Relaxed structures from a DFT study of CH adsorbed on Al/Sc-terminated Al3Sc(111)

They can include metastable forms and reference structures, such as a clean host or a free molecule. Learned potentials proposed many of the starting structures, and made any amorphous part.

A slab (Al48CHSc16), relaxed in rev-vdW-DF2 with the first 32 atoms held:
66
Lattice="11.5808 0 0 -5.7904 10.0292 0 0 0 22.5" pbc="T T F"
Sc 0 0 6
Al 2.895 0 6
Sc 5.79 0 6
Al 8.686 0 6
Al -1.448 2.507 6
Al 1.448 2.507 6
Al 4.343 2.507 6
Al 7.238 2.507 6
Sc -2.895 5.015 6
Al 0 5.015 6
Sc 2.895 5.015 6
Al 5.79 5.015 6
Al -4.343 7.522 6
Al -1.448 7.522 6
Al 1.448 7.522 6
Al 4.343 7.522 6
Al 1.448 0.836 8.364
Al 4.343 0.836 8.364
Al 7.238 0.836 8.364
Al 10.133 0.836 8.364
Sc 0 3.343 8.364
Al 2.895 3.343 8.364
Sc 5.79 3.343 8.364
Al 8.686 3.343 8.364
Al -1.448 5.85 8.364
Al 1.448 5.85 8.364
Al 4.343 5.85 8.364
Al 7.238 5.85 8.364
Sc -2.895 8.358 8.364
Al 0 8.358 8.364
Sc 2.895 8.358 8.364
Al 5.79 8.358 8.364
Sc 2.895 1.675 10.711
Sc 8.681 1.674 10.717
Al -1.449 4.167 10.747
Al 1.442 4.167 10.746
Al 2.903 6.697 10.747
Sc 5.787 6.685 10.711
Al 1.458 9.2 10.749
Al -0.004 1.72 10.798
Al 5.783 1.703 10.763
Al 4.362 4.168 10.761
Al 7.205 4.169 10.762
Al -2.913 6.704 10.75
Al -4.306 9.172 10.793
Al -1.473 9.199 10.751
Al 4.297 9.173 10.798
Sc -0.005 6.689 10.866
Sc 5.783 0.009 13.056
Sc 11.577 0.002 13.065
Al -0.01 4.703 13.084
Sc 2.894 5.014 13.057
Sc 8.671 5.014 13.056
Al -1.72 7.677 13.087
Al 1.715 7.688 13.087
Al 4.368 2.534 13.244
Al 5.781 4.976 13.243
Al 2.868 0.04 13.296
Al 8.697 0.05 13.311
Al 1.479 2.468 13.297
Al 7.197 2.53 13.251
Al 10.095 2.472 13.31
Al 4.393 7.515 13.295
Al 7.185 7.526 13.295
C 0.002 6.686 13.581
H 0.007 6.68 14.69

A slab (Al48CHSc16), relaxed in rev-vdW-DF2 with the first 32 atoms held:
66
Lattice="11.5808 0 0 -5.7904 10.0292 0 0 0 22.5" pbc="T T F"
Sc 0 0 6
Al 2.895 0 6
Sc 5.79 0 6
Al 8.686 0 6
Al -1.448 2.507 6
Al 1.448 2.507 6
Al 4.343 2.507 6
Al 7.238 2.507 6
Sc -2.895 5.015 6
Al 0 5.015 6
Sc 2.895 5.015 6
Al 5.79 5.015 6
Al -4.343 7.522 6
Al -1.448 7.522 6
Al 1.448 7.522 6
Al 4.343 7.522 6
Al 1.448 0.836 8.364
Al 4.343 0.836 8.364
Al 7.238 0.836 8.364
Al 10.133 0.836 8.364
Sc 0 3.343 8.364
Al 2.895 3.343 8.364
Sc 5.79 3.343 8.364
Al 8.686 3.343 8.364
Al -1.448 5.85 8.364
Al 1.448 5.85 8.364
Al 4.343 5.85 8.364
Al 7.238 5.85 8.364
Sc -2.895 8.358 8.364
Al 0 8.358 8.364
Sc 2.895 8.358 8.364
Al 5.79 8.358 8.364
Sc 2.902 1.68 10.722
Al -1.431 4.173 10.749
Sc -0.015 6.684 10.7
Al 4.312 9.182 10.74
Al 0.006 1.695 10.764
Al 5.797 1.702 10.774
Sc 8.691 1.66 10.756
Al 1.405 4.158 10.773
Al 4.366 4.178 10.77
Al 7.203 4.164 10.776
Al -2.898 6.711 10.752
Al 2.881 6.731 10.781
Sc 5.779 6.704 10.753
Al -4.331 9.198 10.757
Al -1.493 9.174 10.778
Al 1.467 9.168 10.776
Al -1.397 2.601 13.145
Sc -2.896 5.018 13.055
Sc 2.878 4.998 13.054
Al -4.238 7.528 13.135
Sc -0.025 10.027 13.058
Sc 5.723 9.998 13.135
Al -0.003 4.999 13.243
Al 1.423 7.515 13.234
Al -2.899 10.006 13.247
Al 8.588 0.015 13.293
Al 1.432 2.524 13.259
Al 4.346 2.521 13.272
Al 7.207 2.509 13.277
Al 5.765 4.986 13.265
Al 4.307 7.431 13.308
Al -1.461 7.528 13.254
C 4.247 9.145 14.367
H 3.882 8.937 15.385

A slab (Al48CHSc16), relaxed in rev-vdW-DF2 with the first 32 atoms held:
66
Lattice="11.5808 0 0 -5.7904 10.0292 0 0 0 22.5" pbc="T T F"
Sc 0 0 6
Al 2.895 0 6
Sc 5.79 0 6
Al 8.686 0 6
Al -1.448 2.507 6
Al 1.448 2.507 6
Al 4.343 2.507 6
Al 7.238 2.507 6
Sc -2.895 5.015 6
Al 0 5.015 6
Sc 2.895 5.015 6
Al 5.79 5.015 6
Al -4.343 7.522 6
Al -1.448 7.522 6
Al 1.448 7.522 6
Al 4.343 7.522 6
Al 1.448 0.836 8.364
Al 4.343 0.836 8.364
Al 7.238 0.836 8.364
Al 10.133 0.836 8.364
Sc 0 3.343 8.364
Al 2.895 3.343 8.364
Sc 5.79 3.343 8.364
Al 8.686 3.343 8.364
Al -1.448 5.85 8.364
Al 1.448 5.85 8.364
Al 4.343 5.85 8.364
Al 7.238 5.85 8.364
Sc -2.895 8.358 8.364
Al 0 8.358 8.364
Sc 2.895 8.358 8.364
Al 5.79 8.358 8.364
Al -0.006 1.689 10.745
Sc 2.881 1.68 10.749
Sc 8.689 1.679 10.745
Al -1.434 4.171 10.746
Al 1.429 4.176 10.745
Sc -0.005 6.68 10.745
Sc 5.786 6.689 10.716
Al 5.785 1.704 10.771
Al 4.372 4.17 10.752
Al 7.201 4.169 10.759
Al -2.905 6.723 10.759
Al 2.896 6.725 10.755
Al -4.321 9.173 10.752
Al -1.478 9.182 10.771
Al 1.468 9.182 10.77
Al 4.31 9.174 10.755
Sc 2.916 5.028 13.044
Sc 5.789 10.004 13.044
Sc 5.786 0.004 13.06
Sc 8.678 5.02 13.053
Al 10.04 2.449 13.155
Al 1.515 2.468 13.156
Al 5.791 5.005 13.235
Al 0.005 5.126 13.156
Al -4.334 7.527 13.234
Al 4.335 7.527 13.228
Al 4.384 2.54 13.263
Al 7.19 2.529 13.273
Al -1.49 7.554 13.273
Al 1.49 7.553 13.277
Al -2.902 9.977 13.263
Al 2.89 9.977 13.277
C -0.028 3.36 14.132
H -0.026 3.359 15.231

A slab (Al48CHSc16), relaxed in rev-vdW-DF2 with the first 32 atoms held:
66
Lattice="11.5808 0 0 -5.7904 10.0292 0 0 0 22.5" pbc="T T F"
Sc 0 0 6
Al 2.895 0 6
Sc 5.79 0 6
Al 8.686 0 6
Al -1.448 2.507 6
Al 1.448 2.507 6
Al 4.343 2.507 6
Al 7.238 2.507 6
Sc -2.895 5.015 6
Al 0 5.015 6
Sc 2.895 5.015 6
Al 5.79 5.015 6
Al -4.343 7.522 6
Al -1.448 7.522 6
Al 1.448 7.522 6
Al 4.343 7.522 6
Al 1.448 0.836 8.364
Al 4.343 0.836 8.364
Al 7.238 0.836 8.364
Al 10.133 0.836 8.364
Sc 0 3.343 8.364
Al 2.895 3.343 8.364
Sc 5.79 3.343 8.364
Al 8.686 3.343 8.364
Al -1.448 5.85 8.364
Al 1.448 5.85 8.364
Al 4.343 5.85 8.364
Al 7.238 5.85 8.364
Sc -2.895 8.358 8.364
Al 0 8.358 8.364
Sc 2.895 8.358 8.364
Al 5.79 8.358 8.364
Al -0.003 1.699 10.745
Al 5.784 1.706 10.747
Sc 8.683 1.663 10.736
Al 4.355 4.179 10.747
Sc -0.003 6.701 10.706
Sc 5.787 6.699 10.704
Al 1.463 9.186 10.746
Al 4.32 9.183 10.748
Sc 2.89 1.684 10.765
Al 7.205 4.15 10.821
Al -1.428 4.154 10.817
Al 1.418 4.177 10.759
Al -2.899 6.703 10.783
Al 2.892 6.733 10.757
Al -4.317 9.177 10.759
Al -1.486 9.175 10.769
Sc -0.005 0.007 13.037
Sc 5.789 0.009 13.034
Sc 2.89 5.026 13.041
Al 1.394 2.539 13.239
Al 4.399 2.545 13.237
Sc 8.68 5.009 13.173
Al 0.045 5.057 13.178
Al 5.723 5.057 13.164
Al -4.333 7.581 13.236
Al 2.887 9.982 13.173
Al 4.321 7.545 13.252
Al -1.454 7.57 13.252
Al 1.463 7.555 13.255
Al -2.902 10.008 13.257
Al -1.404 2.476 13.374
Al 7.193 2.468 13.395
C 8.693 3.31 14.422
H 8.701 3.111 15.506
